Relaxed surfaces of CaCdHf2O6 (R-3)

Miller indices refer to the conventional cell with roughly a = 5.5 Å, c = 30.3 Å. A slab's termination, or an adsorbate's site, needn't be the most stable one. Unless it was free, the lattice is the bulk crystal's, which may come from another functional.

A (01-18) slab (6 Ca, 6 Cd, 12 Hf and 36 O atoms), relaxed in r2SCAN:
60
Lattice="5.5309 0 0 0 16.2504 0 0 0 23.5806" pbc="T T F"
O 1.067 3.781 7.629
O 1.11 12.026 7.599
O 2.193 6.628 8.242
O 3.634 11.036 8.279
O 2.163 14.876 8.328
O 3.611 2.701 8.392
Hf 2.588 4.683 8.563
Hf 2.606 12.907 8.577
Ca 2.672 8.971 8.68
Cd 2.744 0.735 8.771
Ca 0.07 6.952 9.017
Hf 5.44 11.398 9.019
Hf 5.443 3.147 9.087
Cd 0.142 15.16 9.179
O 0.546 9.399 9.29
O 4.548 13.307 9.331
O 4.503 5.014 9.379
O 0.638 1.195 9.474
O 1.573 4.247 10.178
O 1.609 12.367 10.186
O 3.881 8.098 10.41
O 3.906 16.22 10.584
O 4.823 11.032 11.099
O 4.915 2.861 11.204
O 0.931 7.205 11.159
Hf 5.492 9.138 11.382
O 0.955 15.273 11.409
Hf 0.011 0.982 11.551
Ca 5.506 5.139 11.679
Cd 5.507 13.251 11.679
Ca 2.79 3.388 11.901
Cd 2.789 11.527 11.901
Hf 2.755 7.546 12.03
O 1.811 9.505 12.172
Hf 2.804 15.64 12.199
O 1.835 1.323 12.422
O 3.381 5.666 12.377
O 3.474 13.746 12.481
O 4.39 8.558 12.996
O 4.415 0.429 13.171
O 1.193 4.28 13.403
O 1.157 12.411 13.395
O 2.128 7.332 14.107
O 3.794 3.513 14.202
O 3.748 11.47 14.249
O 2.22 15.378 14.291
Cd 2.623 9.618 14.402
Hf 2.854 5.38 14.494
Ca 2.695 1.575 14.563
Hf 2.856 13.379 14.561
Cd 0.021 7.793 14.81
Ca 0.093 15.807 14.901
Hf 0.178 3.844 15.018
Hf 0.16 11.871 15.004
O 4.686 5.826 15.189
O 0.572 1.899 15.339
O 0.603 9.902 15.252
O 4.663 13.742 15.302
O 1.699 4.746 15.952
O 1.656 12.752 15.981

A (01-18) slab with F added as an adsorbate (6 Ca, 6 Cd, 1 F, 12 Hf and 36 O atoms, net moment 1 μB), relaxed in r2SCAN with the first 38 atoms held:
61
Lattice="5.5309 0 0 0 16.2504 0 0 0 23.5806" pbc="T T F"
O 1.11 12.026 6.349
O 1.067 3.781 6.379
O 2.193 6.628 6.992
O 3.634 11.036 7.029
O 3.611 2.701 7.142
O 2.163 14.876 7.078
Hf 2.588 4.683 7.313
Hf 2.606 12.907 7.327
Ca 2.672 8.971 7.43
Cd 2.744 0.735 7.521
Hf 5.443 3.147 7.837
Ca 0.07 6.952 7.767
Hf 5.44 11.398 7.769
Cd 0.142 15.16 7.929
O 0.546 9.399 8.04
O 4.503 5.014 8.129
O 4.548 13.307 8.081
O 0.638 1.195 8.224
O 1.573 4.247 8.928
O 1.609 12.367 8.936
O 3.881 8.098 9.16
O 3.906 16.22 9.334
O 4.823 11.032 9.849
O 0.931 7.205 9.909
O 4.915 2.861 9.954
Hf 5.492 9.138 10.132
O 0.955 15.273 10.159
Hf 0.011 0.982 10.301
Ca 5.506 5.139 10.429
Cd 5.507 13.251 10.429
Ca 2.79 3.388 10.651
Cd 2.789 11.527 10.651
Hf 2.755 7.546 10.78
O 1.811 9.505 10.922
Hf 2.804 15.64 10.949
O 3.381 5.666 11.127
O 1.835 1.323 11.172
O 3.474 13.746 11.231
O 4.392 8.538 11.739
O 4.453 0.42 11.939
O 1.13 12.377 12.135
O 1.186 4.416 12.178
O 2.133 7.339 12.869
O 3.72 11.442 12.943
O 3.83 3.557 12.987
O 2.143 15.324 12.98
Hf 2.865 5.424 13.226
Cd 2.598 9.639 13.158
Hf 2.798 13.38 13.292
Ca 2.896 1.436 13.406
Cd 0.013 7.87 13.565
Hf 0.117 11.859 13.742
Hf 0.162 4.06 13.778
O 4.693 5.906 13.949
Ca 5.527 15.684 13.871
O 0.591 9.893 14.035
O 0.71 2.055 14.093
O 4.603 13.646 14.063
O 1.723 4.807 14.739
O 1.608 12.741 14.715
F 3.996 0.498 14.971

A (01-18) slab with F added as an adsorbate (6 Ca, 6 Cd, 1 F, 12 Hf and 36 O atoms, net moment 1 μB), relaxed in r2SCAN with the first 38 atoms held:
61
Lattice="5.5309 0 0 0 16.2504 0 0 0 23.5806" pbc="T T F"
O 1.11 12.026 6.349
O 1.067 3.781 6.379
O 2.193 6.628 6.992
O 3.634 11.036 7.029
O 3.611 2.701 7.142
O 2.163 14.876 7.078
Hf 2.588 4.683 7.313
Hf 2.606 12.907 7.327
Ca 2.672 8.971 7.43
Cd 2.744 0.735 7.521
Hf 5.443 3.147 7.837
Ca 0.07 6.952 7.767
Hf 5.44 11.398 7.769
Cd 0.142 15.16 7.929
O 0.546 9.399 8.04
O 4.503 5.014 8.129
O 4.548 13.307 8.081
O 0.638 1.195 8.224
O 1.573 4.247 8.928
O 1.609 12.367 8.936
O 3.881 8.098 9.16
O 3.906 16.22 9.334
O 4.823 11.032 9.849
O 0.931 7.205 9.909
O 4.915 2.861 9.954
Hf 5.492 9.138 10.132
O 0.955 15.273 10.159
Hf 0.011 0.982 10.301
Ca 5.506 5.139 10.429
Cd 5.507 13.251 10.429
Ca 2.79 3.388 10.651
Cd 2.789 11.527 10.651
Hf 2.755 7.546 10.78
O 1.811 9.505 10.922
Hf 2.804 15.64 10.949
O 3.381 5.666 11.127
O 1.835 1.323 11.172
O 3.474 13.746 11.231
O 4.391 8.553 11.749
O 4.438 0.403 11.928
O 1.165 12.404 12.142
O 1.147 4.349 12.189
O 3.816 3.58 12.76
O 2.122 7.323 12.863
O 3.774 11.438 12.978
O 2.289 15.329 13.04
Hf 2.796 5.35 13.206
Cd 2.636 9.595 13.154
Hf 2.885 13.34 13.306
Ca 3.08 1.627 13.458
Cd 0.014 7.775 13.546
Ca 0.177 15.65 13.542
O 0.779 1.804 13.67
Hf 0.081 3.926 13.848
Hf 0.182 11.833 13.752
O 4.659 5.808 13.952
O 0.619 9.87 14.005
O 4.69 13.689 14.056
O 1.702 4.674 14.713
O 1.679 12.718 14.724
F 4.55 2.557 15.092

A (01-18) slab with F added as an adsorbate (6 Ca, 6 Cd, 1 F, 12 Hf and 36 O atoms, net moment 1 μB), relaxed in r2SCAN with the first 38 atoms held:
61
Lattice="5.5309 0 0 0 16.2504 0 0 0 23.5806" pbc="T T F"
O 1.11 12.026 6.349
O 1.067 3.781 6.379
O 2.193 6.628 6.992
O 3.634 11.036 7.029
O 3.611 2.701 7.142
O 2.163 14.876 7.078
Hf 2.588 4.683 7.313
Hf 2.606 12.907 7.327
Ca 2.672 8.971 7.43
Cd 2.744 0.735 7.521
Hf 5.443 3.147 7.837
Ca 0.07 6.952 7.767
Hf 5.44 11.398 7.769
Cd 0.142 15.16 7.929
O 0.546 9.399 8.04
O 4.503 5.014 8.129
O 4.548 13.307 8.081
O 0.638 1.195 8.224
O 1.573 4.247 8.928
O 1.609 12.367 8.936
O 3.881 8.098 9.16
O 3.906 16.22 9.334
O 4.823 11.032 9.849
O 0.931 7.205 9.909
O 4.915 2.861 9.954
Hf 5.492 9.138 10.132
O 0.955 15.273 10.159
Hf 0.011 0.982 10.301
Ca 5.506 5.139 10.429
Cd 5.507 13.251 10.429
Ca 2.79 3.388 10.651
Cd 2.789 11.527 10.651
Hf 2.755 7.546 10.78
O 1.811 9.505 10.922
Hf 2.804 15.64 10.949
O 3.381 5.666 11.127
O 1.835 1.323 11.172
O 3.474 13.746 11.231
O 4.407 8.541 11.758
O 4.409 0.421 11.915
O 1.185 4.243 12.139
O 1.165 12.508 12.155
O 2.025 7.258 12.822
O 3.779 3.47 12.896
O 3.803 11.522 12.966
O 2.227 15.376 13.053
Hf 2.836 5.344 13.239
Cd 2.834 9.533 13.239
Ca 2.686 1.582 13.322
Hf 2.88 13.408 13.294
Hf 0.157 3.81 13.747
Cd 0.038 7.711 13.661
Hf 0.154 11.989 13.738
Ca 0.096 15.87 13.651
O 4.677 5.703 13.933
O 0.808 10.025 14.015
O 0.544 1.854 14.089
O 4.68 13.801 14.063
O 1.7 4.667 14.687
O 1.697 12.728 14.747
F 4.02 8.646 14.801

A (01-18) slab with F added as an adsorbate (6 Ca, 6 Cd, 1 F, 12 Hf and 36 O atoms, net moment 1 μB), relaxed in r2SCAN with the first 38 atoms held:
61
Lattice="5.5309 0 0 0 16.2504 0 0 0 23.5806" pbc="T T F"
O 1.11 12.026 6.349
O 1.067 3.781 6.379
O 2.193 6.628 6.992
O 3.634 11.036 7.029
O 3.611 2.701 7.142
O 2.163 14.876 7.078
Hf 2.588 4.683 7.313
Hf 2.606 12.907 7.327
Ca 2.672 8.971 7.43
Cd 2.744 0.735 7.521
Hf 5.443 3.147 7.837
Ca 0.07 6.952 7.767
Hf 5.44 11.398 7.769
Cd 0.142 15.16 7.929
O 0.546 9.399 8.04
O 4.503 5.014 8.129
O 4.548 13.307 8.081
O 0.638 1.195 8.224
O 1.573 4.247 8.928
O 1.609 12.367 8.936
O 3.881 8.098 9.16
O 3.906 16.22 9.334
O 4.823 11.032 9.849
O 0.931 7.205 9.909
O 4.915 2.861 9.954
Hf 5.492 9.138 10.132
O 0.955 15.273 10.159
Hf 0.011 0.982 10.301
Ca 5.506 5.139 10.429
Cd 5.507 13.251 10.429
Ca 2.79 3.388 10.651
Cd 2.789 11.527 10.651
Hf 2.755 7.546 10.78
O 1.811 9.505 10.922
Hf 2.804 15.64 10.949
O 3.381 5.666 11.127
O 1.835 1.323 11.172
O 3.474 13.746 11.231
O 4.386 8.555 11.737
O 4.416 0.412 11.915
O 1.184 4.267 12.147
O 1.07 12.458 12.321
O 2.125 7.308 12.845
O 3.783 3.495 12.933
O 3.727 11.469 12.903
O 2.21 15.386 13.014
Hf 2.838 5.363 13.239
Cd 2.61 9.609 13.153
Hf 2.87 13.408 13.235
Ca 2.686 1.569 13.321
Cd 0.011 7.728 13.56
Ca 0.082 15.783 13.662
Hf 0.164 3.822 13.762
O 4.672 5.789 13.939
O 0.606 9.798 13.938
Hf 5.443 11.677 14.049
O 0.556 1.877 14.077
O 4.582 13.78 14.07
O 1.576 12.759 14.625
O 1.687 4.72 14.693
F 4.563 11.387 15.742
